Relaxed structures: I-42m Cu2CdGeSe4(001) on F-43m InP(100)

1 cell of Cu2CdGeSe4(001) on 2 of InP(100), with [100] along [001]; the film is strained by +2.3% and +2.3% in the plane and −3.3% along its normal. The learned potential PET-MAD placed the film on the substrate, for up to three pairs of terminations. DFT then relaxed up to 6 Å on each side of the interface, with the rest of the substrate held and the rest of the film rigid, and the same atoms of each slab alone.

The interface (4 Cd, 8 Cu, 4 Ge, 16 In, 16 P and 16 Se atoms), relaxed in r2SCAN+rVV10:
64
Lattice="4.162 4.162 0 -4.162 4.162 0 0 0 56" pbc="T T F"
In -0.001 0.005 6.74
P 0.001 2.387 6.947
P 0.001 5.946 6.945
In -2.08 6.242 8.5
In 2.078 6.242 8.501
P -2.088 4.161 9.988
P 2.088 4.16 9.989
In 0 0 11.452
In 0 4.162 11.452
P 0 2.081 12.923
P 0 6.243 12.923
In -2.081 2.081 14.395
In 2.081 2.081 14.395
P -2.081 4.162 15.866
P 2.081 4.162 15.866
In 0 0 17.338
In 0 4.162 17.338
P 0 2.081 18.809
P 0 6.243 18.809
In -2.081 2.081 20.281
In 2.081 2.081 20.281
P -2.081 4.162 21.752
P 2.081 4.162 21.752
In 0 0 23.224
In 0 4.162 23.224
P -0.015 2.087 24.69
P 0.022 6.237 24.691
In -2.077 6.245 26.119
In -2.077 2.082 26.195
P 2.268 4.121 27.648
P -2.257 4.206 27.647
In 0.005 4.164 28.654
Cu -4.157 4.163 28.838
Se -0.114 1.968 30.34
Se 0.128 6.359 30.341
Ge -2.073 2.084 31.752
Cd -2.075 6.247 31.834
Se -2.072 3.983 33.245
Se 2.087 4.347 33.245
Cu -4.154 4.166 34.441
Cu 0.008 4.168 34.443
Se 0.176 2.086 35.649
Se -0.16 6.247 35.652
Cd -2.073 2.079 37.11
Ge -2.074 6.244 37.111
Se 2.087 3.994 38.573
Se -2.077 4.329 38.57
Cu 0.005 0.005 39.781
Cu 0.004 4.165 39.779
Se -0.16 2.085 40.99
Se 0.176 6.248 40.987
Ge -2.074 2.082 42.449
Cd -2.073 6.241 42.448
Se -2.075 3.994 43.91
Se 2.085 4.329 43.907
Cu 0.004 0.003 45.117
Cu 0.005 4.167 45.119
Se 0.169 2.09 46.309
Se -0.156 6.244 46.314
Cd -2.072 2.082 47.832
Ge -2.076 6.243 47.769
Se 2.242 3.952 49.258
Cu 0.009 4.159 49.288
Se -2.223 4.373 49.261

The strained slab of I-42m Cu2CdGeSe4(001) alone (4 Cd, 8 Cu, 4 Ge and 16 Se atoms), relaxed in r2SCAN+rVV10:
32
Lattice="4.162 4.162 0 -4.162 4.162 0 0 0 33.6" pbc="T T F"
Se -0.195 2.24 7.306
Cu -4.149 4.17 7.26
Se 0.218 6.099 7.306
Ge -2.07 2.086 8.806
Cd -2.07 6.247 8.753
Se -2.074 4.004 10.266
Se 2.095 4.329 10.265
Cu -4.152 4.166 11.465
Cu 0.011 4.168 11.465
Se 0.178 2.086 12.671
Se -0.158 6.247 12.673
Cd -2.071 2.079 14.132
Ge -2.072 6.244 14.133
Se 2.09 3.994 15.594
Se -2.075 4.329 15.591
Cu -4.155 4.167 16.802
Cu 0.006 4.165 16.8
Se -0.158 2.085 18.011
Se 0.178 6.248 18.008
Ge -2.072 2.082 19.47
Cd -2.071 6.241 19.469
Se -2.073 3.994 20.931
Se 2.087 4.329 20.928
Cu -4.156 4.165 22.138
Cu 0.007 4.167 22.14
Se 0.171 2.09 23.331
Se -0.154 6.244 23.335
Ge -2.074 6.243 24.79
Cd -2.07 2.082 24.853
Se 2.244 3.952 26.28
Cu 0.011 4.159 26.309
Se -2.221 4.373 26.282

The interface (4 Cd, 8 Cu, 4 Ge, 16 In, 16 P and 16 Se atoms), relaxed in r2SCAN+rVV10:
64
Lattice="4.162 4.162 0 -4.162 4.162 0 0 0 60.48" pbc="T T F"
P 0.004 6.188 7.891
In -1.606 6.25 9.714
In 1.603 6.253 9.724
P -2.086 4.17 11.125
P 2.081 4.167 11.122
In -0.003 0.025 12.62
In -0.002 4.137 12.616
P 0 2.081 14.085
P 0 6.243 14.085
In -2.081 2.081 15.556
In 2.081 2.081 15.556
P -2.081 4.162 17.028
P 2.081 4.162 17.028
In 0 0 18.499
In 0 4.162 18.499
P 0 2.081 19.971
P 0 6.243 19.971
In -2.081 2.081 21.442
In 2.081 2.081 21.442
P -2.081 4.162 22.914
P 2.081 4.162 22.914
In 0 0 24.385
In 0 4.162 24.385
P 0 2.081 25.857
P 0 6.243 25.857
In 2.065 2.065 27.307
In -2.064 2.072 27.362
P 2.045 4.112 28.803
P -2.099 4.187 28.81
In -0.036 4.344 30.323
In -0.043 7.991 30.28
P -0.657 2.003 31.538
Cu 1.257 6.199 31.674
Se 0.064 1.295 33.623
Se 0.448 5.41 33.707
Cd -1.783 5.955 35.03
Ge 2.304 5.763 35.124
Se -1.829 3.599 36.486
Se 2.378 3.885 36.642
Cu 0.223 3.667 37.752
Cu 0.326 7.826 37.795
Se 0.444 1.597 38.977
Se 0.108 5.758 38.98
Ge -1.805 5.755 40.439
Cd 2.357 5.751 40.438
Se 2.356 3.505 41.9
Se -1.809 3.84 41.897
Cu 0.272 3.676 43.107
Cu 0.273 7.839 43.109
Se 0.108 1.596 44.317
Se 0.445 5.758 44.315
Cd -1.805 5.751 45.776
Ge 2.357 5.755 45.777
Se -1.806 3.505 47.238
Se 2.353 3.84 47.235
Cu 0.273 3.677 48.446
Cu 0.272 7.838 48.444
Se 0.438 1.6 49.637
Se 0.113 5.755 49.642
Ge -1.808 5.753 51.097
Cd 2.358 5.754 51.16
Se 2.51 3.463 52.586
Cu 0.278 3.669 52.616
Se -1.955 3.883 52.589
